Relaxed point defects in In5Ga3N8 (P-4)

Each is one defect in a periodic cell, named by the atoms that it adds and removes. Nearby atoms may have rearranged, and its site needn't be the most stable one. Unless it was free, the lattice is the bulk crystal's, which may come from another functional.

One Ga vacancy (Ga14In25N40, net moment 1 μB), relaxed in r2SCAN:
79
Lattice="4.8214 0 -9.5482 9.6428 4.8214 0 19.2856 -4.8214 -9.5482" pbc="T T T"
N 27.689 -1.118 -17.827
N 25.385 -3.696 -17.738
Ga 26.583 0.005 -16.677
In 24.104 -2.416 -16.608
Ga 31.332 -0.003 -16.611
N 25.373 -1.026 -15.523
N 27.731 1.045 -15.467
N 22.88 -3.773 -15.441
Ga 24.265 0.143 -14.475
In 21.612 -2.497 -14.316
In 16.914 -2.395 -14.308
Ga 19.281 0 -14.304
Ga 28.902 -0.019 -14.291
N 23.309 -1.257 -13.217
N 20.34 1.208 -13.164
N 20.299 -3.643 -13.115
N 13.43 -1.221 -13.144
N 18.256 -1.205 -13.133
N 27.842 -1.209 -13.129
N 25.189 1.202 -13.144
N 24.1 -1.765 -12.461
Ga 14.471 -2.413 -12.01
Ga 19.267 -2.429 -11.975
In 16.862 0.006 -11.987
Ga 19.281 2.416 -11.988
In 26.464 -0.066 -11.907
In 21.596 0.043 -11.903
N 23.051 1.203 -10.858
N 18.143 -3.523 -10.825
N 10.804 -1.344 -10.84
N 15.563 -1.295 -10.835
N 20.405 -1.328 -10.817
N 13.254 1.349 -10.833
N 18.163 1.292 -10.835
In 24.264 -0.105 -9.589
In 9.651 -0.005 -9.555
In 14.42 0.04 -9.558
In 21.749 2.385 -9.553
In 11.954 2.549 -9.603
In 21.726 -2.459 -9.522
In 16.862 -2.4 -9.529
In 4.829 -0.002 -9.521
In 19.277 0 -9.512
In 16.871 2.419 -9.532
N 10.977 1.151 -8.273
N 15.768 -3.684 -8.214
N 8.349 -1.145 -8.219
N 13.175 -1.131 -8.24
N 17.986 -1.13 -8.218
N 15.759 1.105 -8.24
N 20.614 1.125 -8.247
N 13.153 3.699 -8.216
In 14.47 -2.406 -7.086
Ga 7.232 -0.014 -7.073
Ga 12.061 0.013 -7.097
Ga 16.878 0.001 -7.082
In 9.659 2.395 -7.09
In 14.447 2.393 -7.094
In 19.314 2.438 -7.108
N 10.876 -1.037 -5.917
N 15.702 -1.038 -5.888
N 8.456 1.03 -5.941
N 13.251 1.026 -5.912
N 18.088 1.053 -5.932
N 15.667 3.742 -5.948
N 10.842 3.779 -5.9
Ga 4.829 -0.024 -4.765
Ga 9.639 -0.004 -4.762
In 7.231 2.393 -4.773
In 12.043 2.401 -4.753
In 16.882 2.431 -4.77
N 5.916 1.143 -3.742
N 10.661 1.21 -3.595
N 13.423 3.582 -3.612
In 7.174 0.031 -2.47
In 2.443 -0.011 -2.403
Ga 9.613 2.41 -2.438
N 10.737 3.494 -1.285
N 3.632 1.202 -1.201
